Relaxed structures from a DFT study of In on Si's site at the perfect 60° dislocation in Si (Fd-3m)

They can include metastable forms and reference structures, such as a clean host or a free molecule. Learned potentials proposed many of the starting structures, and made any amorphous part.

The defect in the dipole's cell (InSi575, charge -1), relaxed in r2SCAN:
576
Lattice="18.2425 -18.9558 -1.0481 21.6862 18.9558 0.6063 0 0 15.3992" pbc="T T T"
Si 23.813 -0.398 -0.181
Si 25.939 0.482 -0.179
Si 17.623 -2.763 -0.063
Si 19.826 -16.2 0.01
Si 22.11 -15.402 0.022
Si 20.048 -6.724 0.049
Si 22.258 -5.924 0.047
Si 15.475 -3.599 0.006
Si 22.081 -3.558 -0.024
Si 24.28 -2.742 -0.007
Si 15.482 -15.433 0.066
Si 15.636 -13.083 0.134
Si 22.275 -13.034 0.07
Si 17.841 -12.251 0.088
Si 24.548 -12.27 0.111
Si 17.889 -9.892 0.106
Si 24.595 -9.875 0.107
Si 20.1 -9.087 0.081
Si 13.499 -6.835 0.144
Si 26.843 -6.646 0.117
Si 15.64 -5.952 0.086
Si 11.298 -3.182 0.14
Si 13.539 -9.153 0.174
Si 26.851 -9.073 0.165
Si 29.095 -5.753 0.173
Si 29.069 -3.291 0.154
Si 11.34 -9.883 0.342
Si 31.539 -2.633 0.341
Si 10.893 -0.934 0.329
Si 32.232 -0.324 0.443
Si 9.128 -6.145 0.481
Si 38.805 -0.423 0.515
Si 34.507 0.398 0.515
Si 6.913 -6.785 0.603
Si 9.145 -3.859 0.585
Si 34.948 2.733 0.728
Si 4.995 -2.747 0.755
Si 30.792 3.841 0.894
Si 33.023 6.767 0.879
Si 5.438 -0.412 0.968
Si 7.712 0.309 1.038
Si 1.153 0.413 0.975
Si 30.807 6.126 1.001
Si 29.046 0.91 1.143
Si 8.402 2.617 1.133
Si 28.596 9.865 1.14
Si 28.637 3.158 1.335
Si 10.843 3.287 1.342
Si 10.842 5.739 1.297
Si 26.436 6.818 1.336
Si 13.092 9.041 1.323
Si 26.397 9.136 1.308
Si 24.304 13.068 1.349
Si 17.674 5.912 1.432
Si 24.288 5.949 1.4
Si 13.098 6.622 1.366
Si 19.885 6.711 1.431
Si 19.835 9.075 1.401
Si 15.344 9.861 1.376
Si 22.045 9.882 1.376
Si 22.097 12.24 1.395
Si 15.39 12.258 1.369
Si 17.668 13.021 1.415
Si 24.463 15.419 1.418
Si 15.621 2.723 1.494
Si 22.302 2.751 1.543
Si 17.827 3.547 1.514
Si 24.446 3.601 1.483
Si 17.863 15.389 1.475
Si 20.139 16.188 1.484
Si 13.973 -0.459 1.673
Si 20.531 -0.411 1.727
Si 16.11 0.386 1.661
Si 22.707 0.408 1.734
Si 27.179 -0.291 1.75
Si 18.758 -15.399 1.946
Si 18.743 -3.57 1.883
Si 25.539 -3.493 1.939
Si 14.372 -2.81 1.924
Si 20.922 -2.76 1.874
Si 16.521 -16.238 1.969
Si 18.929 -13.039 2.002
Si 21.168 -12.238 1.996
Si 21.22 -9.87 2.005
Si 16.794 -9.1 2.036
Si 23.458 -9.079 2.022
Si 16.736 -6.747 2.011
Si 23.42 -6.698 1.984
Si 18.92 -5.93 1.966
Si 25.655 -5.88 2.02
Si 12.361 -3.911 2.044
Si 27.787 -2.609 2.013
Si 14.574 -12.264 2.067
Si 14.61 -9.928 2.095
Si 27.975 -9.919 2.11
Si 30.225 -6.615 2.129
Si 12.434 -6.193 2.122
Si 32.518 -5.877 2.242
Si 10.235 -9.166 2.305
Si 32.637 -3.489 2.279
Si 34.992 -2.762 2.346
Si 31.169 0.709 2.264
Si 10.229 -6.866 2.366
Si 35.502 -0.43 2.437
Si 8.129 -2.953 2.546
Si 37.773 0.381 2.455
Si 5.867 -5.964 2.551
Si 5.943 -3.638 2.647
Si 33.953 3.611 2.67
Si 10.847 -0.901 2.774
Si 31.748 2.934 2.761
Si 34.054 5.941 2.775
Si 2.196 -0.397 2.9
Si 4.484 0.406 2.937
Si 8.57 -0.671 2.958
Si 4.956 2.743 2.994
Si 29.714 6.826 2.976
Si 29.696 9.129 3.036
Si 7.302 3.465 3.06
Si 7.421 5.857 3.093
Si 27.548 6.046 3.242
Si 9.71 6.6 3.197
Si 11.964 9.903 3.219
Si 25.309 9.936 3.226
Si 12.15 2.622 3.322
Si 14.288 5.869 3.309
Si 16.52 6.691 3.346
Si 23.183 6.74 3.319
Si 16.482 9.072 3.31
Si 23.133 9.091 3.295
Si 18.721 9.86 3.327
Si 18.774 12.228 3.337
Si 25.346 12.262 3.259
Si 21.016 13.03 3.333
Si 25.553 2.801 3.415
Si 14.398 3.488 3.386
Si 21.168 3.561 3.446
Si 27.643 3.721 3.368
Si 21.002 5.919 3.362
Si 21.205 15.39 3.396
Si 23.445 16.22 3.375
Si 12.689 0.303 3.502
Si 18.987 2.749 3.46
Si 17.215 -0.426 3.627
Si 19.375 0.402 3.62
Si 23.923 -0.388 3.679
Si 26.092 0.491 3.679
Si 22.103 -3.552 3.813
Si 17.621 -2.77 3.794
Si 24.32 -2.738 3.834
Si 19.823 -16.197 3.859
Si 15.464 -15.433 3.902
Si 22.106 -15.394 3.87
Si 22.273 -13.028 3.919
Si 17.839 -12.253 3.935
Si 20.1 -9.085 3.929
Si 20.049 -6.72 3.896
Si 15.638 -5.96 3.941
Si 22.262 -5.921 3.896
Si 15.478 -3.605 3.851
Si 11.221 -3.001 3.855
Si 15.629 -13.079 3.972
Si 24.546 -12.265 3.958
Si 17.889 -9.892 3.954
Si 24.594 -9.872 3.956
Si 26.85 -9.072 4.015
Si 13.511 -6.876 4.049
Si 26.838 -6.646 3.969
Si 29.091 -5.76 4.031
Si 29.074 -3.309 3.976
Si 13.541 -9.186 4.053
Si 11.336 -9.908 4.197
Si 31.505 -2.642 4.191
Si 32.056 -0.304 4.208
Si 9.137 -6.099 4.319
Si 34.403 0.407 4.326
Si 6.923 -6.758 4.445
Si 9.137 -3.801 4.411
Si 38.809 -0.43 4.367
Si 5.025 -2.748 4.621
Si 34.921 2.732 4.562
Si 33.012 6.739 4.737
Si 1.137 0.418 4.817
Si 30.799 3.781 4.77
Si 5.542 -0.423 4.858
Si 30.798 6.08 4.863
Si 7.885 0.289 4.975
Si 8.436 2.625 4.993
Si 28.599 9.89 4.984
Si 10.848 5.748 5.15
Si 26.424 6.857 5.131
Si 26.394 9.168 5.128
Si 10.859 3.297 5.2
Si 24.29 5.953 5.235
Si 13.099 6.636 5.211
Si 13.087 9.063 5.166
Si 15.344 9.863 5.226
Si 22.048 9.88 5.229
Si 22.1 12.24 5.248
Si 15.389 12.257 5.225
Si 24.311 13.063 5.21
Si 15.612 2.718 5.342
Si 28.713 2.981 5.324
Si 24.438 3.602 5.319
Si 17.672 5.908 5.285
Si 19.885 6.707 5.285
Si 19.836 9.072 5.253
Si 17.665 13.017 5.264
Si 17.837 15.384 5.313
Si 24.486 15.417 5.281
Si 20.122 16.185 5.324
Si 22.295 2.755 5.382
Si 17.824 3.54 5.366
Si 13.841 -0.506 5.497
Si 16.008 0.371 5.497
Si 22.704 0.411 5.543
Si 20.541 -0.412 5.551
Si 18.748 -3.574 5.727
Si 20.926 -2.761 5.71
Si 27.239 -0.317 5.675
Si 16.506 -16.233 5.811
Si 18.749 -15.403 5.794
Si 21.165 -12.241 5.847
Si 23.416 -6.703 5.836
Si 18.927 -5.932 5.817
Si 12.289 -3.742 5.809
Si 25.534 -3.503 5.793
Si 14.374 -2.814 5.764
Si 27.789 -2.641 5.84
Si 18.925 -13.042 5.851
Si 14.591 -12.278 5.923
Si 21.217 -9.872 5.856
Si 16.799 -9.098 5.886
Si 23.456 -9.083 5.873
Si 16.745 -6.744 5.861
Si 12.386 -6.067 5.938
Si 25.651 -5.887 5.876
Si 14.628 -9.953 5.955
Si 27.975 -9.915 5.961
Si 30.223 -6.607 5.992
Si 10.239 -9.148 6.145
Si 32.516 -5.867 6.093
Si 32.635 -3.474 6.133
Si 10.221 -6.845 6.205
Si 34.989 -2.756 6.192
Si 35.461 -0.418 6.25
Si 31.366 0.653 6.226
Si 37.751 0.385 6.286
Si 5.884 -5.96 6.408
Si 8.19 -2.953 6.42
Si 29.087 0.881 6.409
Si 5.987 -3.63 6.513
Si 33.997 3.62 6.535
Si 31.809 2.935 6.635
Si 34.071 5.946 6.63
Si 2.177 -0.393 6.726
Si 4.444 0.417 6.745
Si 4.955 2.748 6.835
Si 29.706 6.848 6.815
Si 8.772 -0.729 6.915
Si 7.301 3.48 6.9
Si 7.42 5.867 6.938
Si 29.7 9.147 6.876
Si 9.71 6.606 7.045
Si 27.57 3.891 7.134
Si 27.501 6.173 7.059
Si 23.141 9.086 7.146
Si 11.964 9.909 7.072
Si 25.326 9.91 7.087
Si 25.364 12.247 7.115
Si 12.152 2.59 7.18
Si 25.544 2.815 7.241
Si 14.395 3.477 7.234
Si 14.285 5.859 7.153
Si 21.013 5.916 7.213
Si 16.516 6.687 7.195
Si 23.197 6.733 7.17
Si 16.479 9.068 7.159
Si 18.718 9.857 7.175
Si 18.772 12.225 7.185
Si 21.011 13.027 7.18
Si 21.197 15.387 7.232
Si 23.431 16.225 7.21
Si 18.994 2.747 7.31
Si 21.177 3.556 7.299
Si 17.218 -0.422 7.444
Si 12.752 0.276 7.425
Si 23.809 -0.398 7.507
Si 19.393 0.399 7.451
Si 25.936 0.478 7.481
Si 17.623 -2.764 7.637
Si 19.825 -16.2 7.706
Si 22.11 -15.402 7.72
Si 20.048 -6.724 7.749
Si 22.258 -5.925 7.748
Si 15.475 -3.599 7.706
Si 22.081 -3.559 7.651
Si 24.279 -2.742 7.67
Si 15.48 -15.434 7.765
Si 15.635 -13.083 7.833
Si 22.275 -13.034 7.769
Si 17.841 -12.252 7.787
Si 24.548 -12.27 7.811
Si 17.889 -9.892 7.805
Si 24.595 -9.875 7.808
Si 20.099 -9.087 7.78
Si 13.499 -6.835 7.844
Si 26.841 -6.646 7.824
Si 15.64 -5.952 7.786
Si 29.061 -3.29 7.817
Si 11.298 -3.182 7.842
Si 13.539 -9.153 7.873
Si 26.851 -9.073 7.868
Si 29.092 -5.753 7.898
Si 11.34 -9.883 8.041
Si 10.894 -0.934 8.031
Si 31.532 -2.634 8.065
Si 32.226 -0.325 8.149
Si 9.128 -6.145 8.181
Si 38.805 -0.423 8.207
Si 34.503 0.397 8.219
Si 6.913 -6.786 8.303
Si 9.145 -3.859 8.287
Si 34.946 2.732 8.429
Si 4.995 -2.747 8.454
Si 30.792 3.843 8.595
Si 33.023 6.768 8.579
Si 5.439 -0.412 8.667
Si 7.712 0.308 8.736
Si 1.153 0.412 8.67
Si 30.808 6.128 8.7
Si 8.402 2.617 8.832
Si 28.596 9.865 8.84
Si 29.035 0.91 8.857
Si 28.639 3.16 9.037
Si 10.843 3.287 9.04
Si 10.842 5.739 8.994
Si 26.436 6.817 9.037
Si 13.093 9.038 9.004
Si 26.397 9.135 9.008
Si 24.304 13.068 9.048
Si 17.675 5.911 9.132
Si 24.292 5.938 9.096
Si 13.099 6.62 9.052
Si 19.887 6.71 9.13
Si 19.835 9.074 9.1
Si 15.343 9.862 9.072
Si 22.046 9.88 9.076
Si 22.097 12.239 9.094
Si 15.388 12.26 9.076
Si 17.667 13.02 9.11
Si 17.862 15.388 9.149
Si 24.463 15.419 9.116
Si 15.623 2.722 9.193
Si 22.306 2.749 9.24
Si 17.829 3.546 9.214
Si 24.455 3.587 9.175
Si 20.139 16.188 9.166
Si 13.975 -0.46 9.373
Si 20.534 -0.413 9.423
Si 27.133 -0.26 9.411
Si 16.113 0.385 9.361
Si 22.71 0.407 9.43
Si 18.76 -15.399 9.643
Si 18.753 -3.569 9.578
Si 25.509 -3.488 9.608
Si 14.374 -2.81 9.625
Si 20.935 -2.761 9.566
Si 27.689 -2.544 9.592
Si 16.526 -16.237 9.666
Si 18.93 -13.039 9.7
Si 21.168 -12.239 9.695
Si 21.22 -9.87 9.705
Si 16.795 -9.099 9.735
Si 23.457 -9.081 9.722
Si 16.738 -6.746 9.711
Si 23.424 -6.698 9.685
Si 18.922 -5.93 9.666
Si 25.658 -5.879 9.727
Si 12.364 -3.91 9.746
Si 14.575 -12.263 9.767
Si 14.611 -9.927 9.794
Si 27.976 -9.927 9.81
Si 30.233 -6.661 9.834
Si 12.435 -6.192 9.822
Si 32.517 -5.874 9.949
Si 10.236 -9.166 10.005
Si 32.694 -3.481 9.981
Si 35.026 -2.765 10.027
Si 31.169 0.703 9.978
Si 10.23 -6.866 10.066
Si 35.518 -0.428 10.133
Si 37.782 0.381 10.15
Si 8.127 -2.953 10.246
Si 5.866 -5.964 10.251
Si 5.941 -3.638 10.347
Si 33.953 3.612 10.372
Si 10.847 -0.901 10.475
Si 31.748 2.932 10.46
Si 34.054 5.942 10.474
Si 2.194 -0.398 10.596
Si 4.481 0.404 10.635
Si 8.57 -0.671 10.658
Si 4.954 2.741 10.693
Si 29.714 6.826 10.676
Si 29.696 9.128 10.736
Si 7.3 3.462 10.758
Si 7.42 5.853 10.792
Si 27.548 6.045 10.943
Si 9.709 6.596 10.895
Si 11.975 9.878 10.902
Si 25.308 9.936 10.926
Si 12.15 2.622 11.021
Si 14.287 5.872 11.004
Si 16.52 6.691 11.044
Si 23.187 6.732 11.018
Si 16.481 9.072 11.008
Si 23.135 9.085 10.994
Si 18.72 9.861 11.024
Si 18.774 12.23 11.034
Si 25.345 12.262 10.959
Si 21.015 13.03 11.03
Si 25.553 2.796 11.119
Si 14.397 3.491 11.082
Si 21.172 3.559 11.146
Si 27.642 3.72 11.07
Si 21.004 5.918 11.062
Si 21.198 15.391 11.088
Si 23.44 16.22 11.07
Si 12.69 0.304 11.201
Si 18.991 2.747 11.16
Si 17.22 -0.426 11.328
Si 19.382 0.4 11.32
Si 23.917 -0.39 11.379
Si 26.083 0.488 11.383
Si 22.109 -3.551 11.513
Si 17.632 -2.769 11.493
Si 24.323 -2.738 11.534
Si 19.822 -16.2 11.559
Si 15.48 -15.422 11.6
Si 22.103 -15.4 11.57
Si 22.268 -13.036 11.619
Si 17.844 -12.248 11.634
Si 20.102 -9.084 11.628
Si 20.053 -6.719 11.596
Si 15.64 -5.959 11.641
Si 22.265 -5.92 11.596
Si 15.486 -3.604 11.55
Si 11.221 -3.001 11.555
Si 15.636 -13.071 11.672
Si 24.538 -12.278 11.657
Si 17.891 -9.889 11.653
Si 24.584 -9.892 11.655
Si 26.832 -9.097 11.715
Si 13.513 -6.875 11.748
Si 26.842 -6.687 11.67
Si 29.097 -5.881 11.734
In 29.131 -3.252 11.653
Si 13.543 -9.185 11.753
Si 11.337 -9.908 11.897
Si 31.673 -2.586 11.908
Si 32.138 -0.272 11.912
Si 9.137 -6.099 12.018
Si 34.447 0.439 12.028
Si 6.923 -6.758 12.145
Si 9.137 -3.8 12.111
Si 38.811 -0.43 12.065
Si 5.019 -2.748 12.321
Si 34.945 2.753 12.262
Si 33.013 6.74 12.437
Si 1.137 0.417 12.516
Si 30.799 3.781 12.471
Si 5.539 -0.424 12.558
Si 30.799 6.079 12.563
Si 7.882 0.288 12.675
Si 8.434 2.624 12.692
Si 28.599 9.889 12.684
Si 10.848 5.746 12.849
Si 26.423 6.857 12.832
Si 26.393 9.167 12.828
Si 10.858 3.296 12.899
Si 24.291 5.948 12.939
Si 13.1 6.633 12.91
Si 13.089 9.055 12.865
Si 15.344 9.861 12.925
Si 22.047 9.88 12.927
Si 22.098 12.24 12.947
Si 15.394 12.254 12.924
Si 24.309 13.064 12.91
Si 15.611 2.722 13.041
Si 28.714 2.977 13.023
Si 24.441 3.596 13.027
Si 17.672 5.908 12.983
Si 19.884 6.708 12.983
Si 19.834 9.073 12.952
Si 17.668 13.017 12.963
Si 17.847 15.384 13.012
Si 24.478 15.418 12.981
Si 20.127 16.184 13.023
Si 22.297 2.755 13.084
Si 17.825 3.54 13.064
Si 13.843 -0.505 13.196
Si 16.009 0.374 13.196
Si 22.709 0.412 13.248
Si 20.547 -0.413 13.256
Si 18.757 -3.572 13.431
Si 20.938 -2.761 13.417
Si 27.208 -0.302 13.412
Si 16.511 -16.232 13.512
Si 18.753 -15.403 13.495
Si 21.165 -12.242 13.547
Si 23.421 -6.703 13.535
Si 18.93 -5.931 13.517
Si 12.292 -3.742 13.508
Si 25.51 -3.5 13.521
Si 14.377 -2.813 13.462
Si 18.926 -13.042 13.552
Si 14.593 -12.277 13.623
Si 21.217 -9.873 13.556
Si 16.801 -9.097 13.586
Si 23.454 -9.085 13.571
Si 16.747 -6.742 13.561
Si 12.387 -6.067 13.637
Si 25.655 -5.888 13.568
Si 14.629 -9.951 13.655
Si 27.976 -9.922 13.66
Si 30.232 -6.653 13.685
Si 27.699 -2.592 13.66
Si 10.239 -9.148 13.845
Si 32.518 -5.867 13.788
Si 32.702 -3.47 13.838
Si 10.221 -6.845 13.905
Si 35.027 -2.759 13.91
Si 31.377 0.653 13.919
Si 35.48 -0.416 13.952
Si 37.762 0.386 13.989
Si 5.883 -5.959 14.107
Si 8.188 -2.952 14.119
Si 29.09 0.871 14.095
Si 5.985 -3.629 14.211
Si 34 3.622 14.234
Si 31.811 2.934 14.335
Si 34.072 5.948 14.33
Si 2.174 -0.394 14.428
Si 4.442 0.416 14.446
Si 4.953 2.747 14.535
Si 29.706 6.847 14.515
Si 8.771 -0.728 14.615
Si 7.3 3.478 14.6
Si 7.418 5.863 14.637
Si 29.7 9.147 14.576
Si 9.708 6.602 14.746
Si 27.569 3.889 14.832
Si 27.501 6.172 14.758
Si 23.14 9.088 14.845
Si 11.974 9.884 14.787
Si 25.325 9.911 14.786
Si 25.363 12.248 14.815
Si 12.152 2.591 14.879
Si 14.393 3.481 14.936
Si 14.283 5.865 14.858
Si 21.011 5.917 14.913
Si 16.516 6.687 14.895
Si 23.195 6.736 14.869
Si 16.478 9.067 14.859
Si 18.717 9.859 14.876
Si 18.771 12.227 14.886
Si 21.011 13.028 14.881
Si 21.19 15.388 14.938
Si 23.425 16.225 14.914
Si 18.993 2.748 15.01
Si 25.54 2.819 14.965
Si 21.176 3.557 14.999
Si 17.217 -0.421 15.144
Si 12.752 0.277 15.124
Si 19.392 0.4 15.151
